Relaxed structures: Fd-3m TiW(110) [bcc (110)] on P6/mmm Li3N(10-10)

3 cells of TiW(110) on 6 of Li3N(10-10), with [1-1-2] along [0001]; the film is strained by −0.8% and −1.4% in the plane and +1.3% along its normal. The learned potential PET-MAD placed the film on the substrate, for up to three pairs of terminations. DFT then relaxed up to 6 Å on each side of the interface, with the rest of the substrate held and the rest of the film rigid, and the same atoms of each slab alone.

The interface (144 Li, 48 N, 36 Ti and 36 W atoms), relaxed in r2SCAN+rVV10:
264
Lattice="0 7.7063 0 -10.8318 0 0 0 0 50.4" pbc="T T F"
Li -10.829 1.922 6.658
Li -7.218 1.922 6.658
Li -3.608 1.922 6.658
Li -10.829 5.775 6.658
Li -7.218 5.775 6.658
Li -3.608 5.775 6.658
Li -9.023 -0.001 7.659
Li -5.412 -0.001 7.659
Li -1.801 -0.001 7.659
N -9.027 1.925 7.712
N -5.417 1.925 7.712
N -1.806 1.925 7.712
Li -9.023 3.852 7.659
Li -5.412 3.852 7.659
Li -1.801 3.852 7.659
N -9.027 5.778 7.712
N -5.417 5.778 7.712
N -1.806 5.778 7.712
Li -7.224 1.924 8.748
Li -3.614 1.924 8.748
Li -0.003 1.924 8.748
Li -7.224 5.777 8.748
Li -3.614 5.777 8.748
Li -0.003 5.777 8.748
Li -9.032 1.928 9.771
Li -5.422 1.928 9.771
Li -1.811 1.928 9.771
Li -9.032 5.781 9.771
Li -5.422 5.781 9.771
Li -1.811 5.781 9.771
Li -7.221 0.002 10.812
Li -3.61 0.002 10.812
Li 0.001 0.002 10.812
N -7.222 1.928 10.811
N -3.611 1.928 10.811
N 0 1.928 10.811
Li -7.221 3.855 10.812
Li -3.61 3.855 10.812
Li 0.001 3.855 10.812
N -7.222 5.781 10.811
N -3.611 5.781 10.811
N 0 5.781 10.811
Li -9.027 1.927 11.837
Li -5.416 1.927 11.837
Li -1.805 1.927 11.837
Li -9.027 5.78 11.837
Li -5.416 5.78 11.837
Li -1.805 5.78 11.837
Li -7.221 1.927 12.879
Li -3.611 1.927 12.879
Li 0 1.927 12.879
Li -7.221 5.78 12.879
Li -3.611 5.78 12.879
Li 0 5.78 12.879
Li -9.027 0 13.921
Li -5.416 0 13.921
Li -1.805 0 13.921
N -9.027 1.927 13.921
N -5.416 1.927 13.921
N -1.805 1.927 13.921
Li -9.027 3.853 13.921
Li -5.416 3.853 13.921
Li -1.805 3.853 13.921
N -9.027 5.78 13.921
N -5.416 5.78 13.921
N -1.805 5.78 13.921
Li -7.221 1.927 14.964
Li -3.611 1.927 14.964
Li 0 1.927 14.964
Li -7.221 5.78 14.964
Li -3.611 5.78 14.964
Li 0 5.78 14.964
Li -9.027 1.927 16.006
Li -5.416 1.927 16.006
Li -1.805 1.927 16.006
Li -9.027 5.78 16.006
Li -5.416 5.78 16.006
Li -1.805 5.78 16.006
Li -7.221 0 17.048
Li -3.611 0 17.048
Li 0 0 17.048
N -7.221 1.927 17.048
N -3.611 1.927 17.048
N 0 1.927 17.048
Li -7.221 3.853 17.048
Li -3.611 3.853 17.048
Li 0 3.853 17.048
N -7.221 5.78 17.048
N -3.611 5.78 17.048
N 0 5.78 17.048
Li -9.027 1.927 18.091
Li -5.416 1.927 18.091
Li -1.805 1.927 18.091
Li -9.027 5.78 18.091
Li -5.416 5.78 18.091
Li -1.805 5.78 18.091
Li -7.221 1.927 19.133
Li -3.611 1.927 19.133
Li 0 1.927 19.133
Li -7.221 5.78 19.133
Li -3.611 5.78 19.133
Li 0 5.78 19.133
Li -9.027 0 20.175
Li -5.416 0 20.175
Li -1.805 0 20.175
N -9.027 1.927 20.175
N -5.416 1.927 20.175
N -1.805 1.927 20.175
Li -9.027 3.853 20.175
Li -5.416 3.853 20.175
Li -1.805 3.853 20.175
N -9.027 5.78 20.175
N -5.416 5.78 20.175
N -1.805 5.78 20.175
Li -7.221 1.927 21.218
Li -3.611 1.927 21.218
Li 0 1.927 21.218
Li -7.221 5.78 21.218
Li -3.611 5.78 21.218
Li 0 5.78 21.218
Li -9.027 1.927 22.26
Li -5.416 1.927 22.26
Li -1.805 1.927 22.26
Li -9.027 5.78 22.26
Li -5.416 5.78 22.26
Li -1.805 5.78 22.26
Li -7.221 0 23.302
Li -3.611 0 23.302
Li 0 0 23.302
N -7.221 1.927 23.302
N -3.611 1.927 23.302
N 0 1.927 23.302
Li -7.221 3.853 23.302
Li -3.611 3.853 23.302
Li 0 3.853 23.302
N -7.221 5.78 23.302
N -3.611 5.78 23.302
N 0 5.78 23.302
Li -9.027 1.927 24.344
Li -5.416 1.927 24.344
Li -1.805 1.927 24.344
Li -9.027 5.78 24.344
Li -5.416 5.78 24.344
Li -1.805 5.78 24.344
Li -7.221 1.927 25.387
Li -3.611 1.927 25.387
Li 0 1.927 25.387
Li -7.221 5.78 25.387
Li -3.611 5.78 25.387
Li 0 5.78 25.387
Li -9.034 3.853 26.138
Li -5.303 3.813 26.208
Li -9.397 7.651 26.188
N -9.116 1.88 26.346
N -5.332 1.877 26.282
N -9.02 5.755 26.325
Li -1.865 3.883 26.394
N -5.392 5.71 26.361
N -1.825 5.792 26.393
Li -5.355 7.649 26.406
Li -1.82 0.023 26.493
N -1.808 1.963 26.5
Li -0.005 5.7 27.375
Li -7.818 0.782 27.515
Li -10.827 2.008 27.518
Li -3.755 1.8 27.623
Li -3.826 5.621 27.616
Li -6.83 5.471 27.677
Li -6.154 2.207 27.891
Li -8.706 2.616 28.122
Li -8.937 5.878 28.299
Li -1.851 2.328 28.51
Li -1.793 5.982 28.455
N -7.397 1.718 29.154
N -10.701 6.166 29.169
Li -10.5 0.332 29.415
Li -4.425 3.747 29.625
Li -5.42 6.029 29.591
N -3.422 2.081 29.839
N -0.208 2.352 29.827
Li -10.477 4.272 29.843
N -7.29 5.574 29.801
N -3.507 5.553 29.755
Li -7.283 7.624 29.94
Li -7.33 3.529 30.033
Li -2.147 3.935 30.107
Li -3.663 7.681 30.085
Li -5.716 1.61 30.228
Li -1.687 1.147 30.297
Li -8.973 1.806 30.331
Li -9.19 6.163 30.422
Li -1.069 6.251 30.572
Ti -6.971 5.417 31.737
Ti -3.823 5.42 31.692
Ti -3.469 2.314 31.808
Ti -0.271 2.581 31.837
W -5.081 0.051 32.63
Ti -7.795 0.261 32.677
W -5.979 2.642 32.689
Ti -10.479 7.641 32.658
W -2.377 7.644 32.724
W -8.558 2.79 32.751
W -9.609 5.104 32.776
W -1.387 5.109 32.784
Ti -4.114 1.396 34.691
W -5.024 3.957 34.738
Ti -3.306 6.385 34.719
W -5.966 6.501 34.749
W -9.549 1.329 34.832
W -1.434 1.307 34.771
Ti -10.525 3.824 34.775
W -2.371 3.828 34.782
Ti -7.664 4.017 34.767
W -8.665 6.527 34.843
Ti -6.808 1.376 34.864
Ti -0.558 6.454 34.882
Ti -3.227 2.617 37.016
Ti -0.536 2.601 37.044
Ti -6.851 5.234 37.042
Ti -4.178 5.189 37.017
W -2.365 0.038 37.056
Ti -10.489 0.051 37.1
Ti -7.737 0.086 37.094
W -5.032 0.074 37.052
W -5.935 2.646 37.059
W -8.651 2.651 37.072
W -9.566 5.186 37.078
W -1.457 5.181 37.077
W -9.565 1.347 39.315
Ti -6.856 1.348 39.315
Ti -4.149 1.347 39.315
W -1.44 1.347 39.315
Ti -10.467 3.916 39.315
Ti -7.759 3.916 39.315
W -5.051 3.916 39.315
W -2.343 3.916 39.315
W -8.662 6.484 39.315
W -5.954 6.484 39.315
Ti -3.245 6.485 39.315
Ti -0.538 6.484 39.315
Ti -10.469 0.057 41.553
Ti -7.755 0.066 41.555
W -5.045 0.069 41.596
W -2.348 0.052 41.596
W -8.655 2.638 41.596
W -5.958 2.621 41.596
Ti -3.247 2.626 41.553
Ti -0.534 2.635 41.555
W -9.569 5.19 41.596
Ti -6.858 5.195 41.553
Ti -4.145 5.203 41.555
W -1.434 5.207 41.596
W -9.562 1.338 43.675
W -1.434 1.342 43.68
W -5.045 3.911 43.68
W -2.341 3.906 43.675
W -8.655 6.48 43.68
W -5.951 6.475 43.675
Ti -6.864 1.331 43.871
Ti -4.133 1.362 43.865
Ti -10.474 3.9 43.871
Ti -7.743 3.931 43.865
Ti -3.253 6.469 43.871
Ti -0.522 6.499 43.865

The strained slab of Fd-3m TiW(110) [bcc (110)] alone (36 Ti and 36 W atoms), relaxed in r2SCAN+rVV10:
72
Lattice="0 7.7063 0 -10.8318 0 0 0 0 25.6" pbc="T T F"
Ti -10.491 0.038 7.097
Ti -7.732 0.101 7.097
Ti -3.269 2.608 7.097
Ti -0.511 2.668 7.097
Ti -6.88 5.176 7.097
Ti -4.122 5.238 7.098
W -2.356 0.039 7.332
W -5.035 0.099 7.331
W -5.967 2.608 7.332
W -8.646 2.668 7.331
W -9.578 5.176 7.332
W -1.425 5.236 7.332
W -9.57 1.342 9.4
Ti -6.856 1.348 9.428
Ti -4.146 1.359 9.427
W -1.432 1.366 9.4
Ti -10.466 3.916 9.428
Ti -7.757 3.928 9.427
W -5.043 3.935 9.4
W -2.349 3.91 9.4
W -8.653 6.503 9.4
W -5.96 6.479 9.4
Ti -3.245 6.485 9.428
Ti -0.535 6.497 9.428
Ti -10.459 0.083 11.654
Ti -7.765 0.056 11.654
W -5.048 0.067 11.678
W -2.343 0.072 11.678
W -8.659 2.636 11.679
W -5.954 2.64 11.678
Ti -0.544 2.624 11.654
Ti -3.237 2.652 11.654
W -9.565 5.209 11.678
Ti -6.848 5.221 11.654
Ti -4.155 5.193 11.655
W -1.437 5.205 11.678
W -9.563 1.354 13.932
Ti -6.855 1.355 13.932
Ti -4.147 1.354 13.931
W -1.439 1.354 13.931
Ti -10.466 3.923 13.932
Ti -7.758 3.922 13.931
W -5.05 3.923 13.931
W -2.342 3.922 13.932
W -8.661 6.491 13.931
W -5.953 6.491 13.932
Ti -3.244 6.492 13.932
Ti -0.537 6.491 13.931
Ti -10.467 0.064 16.17
Ti -7.754 0.073 16.171
W -5.043 0.076 16.213
W -2.347 0.059 16.213
W -8.654 2.645 16.213
W -5.957 2.628 16.213
Ti -3.246 2.633 16.17
Ti -0.533 2.642 16.171
W -9.568 5.197 16.213
Ti -6.857 5.202 16.17
Ti -4.144 5.21 16.171
W -1.433 5.214 16.213
W -9.561 1.345 18.291
W -1.433 1.349 18.297
W -5.044 3.918 18.297
W -2.34 3.913 18.291
W -8.654 6.487 18.297
W -5.95 6.482 18.291
Ti -6.862 1.338 18.487
Ti -4.132 1.369 18.482
Ti -10.473 3.907 18.487
Ti -7.742 3.938 18.482
Ti -3.252 6.476 18.487
Ti -0.521 6.506 18.482
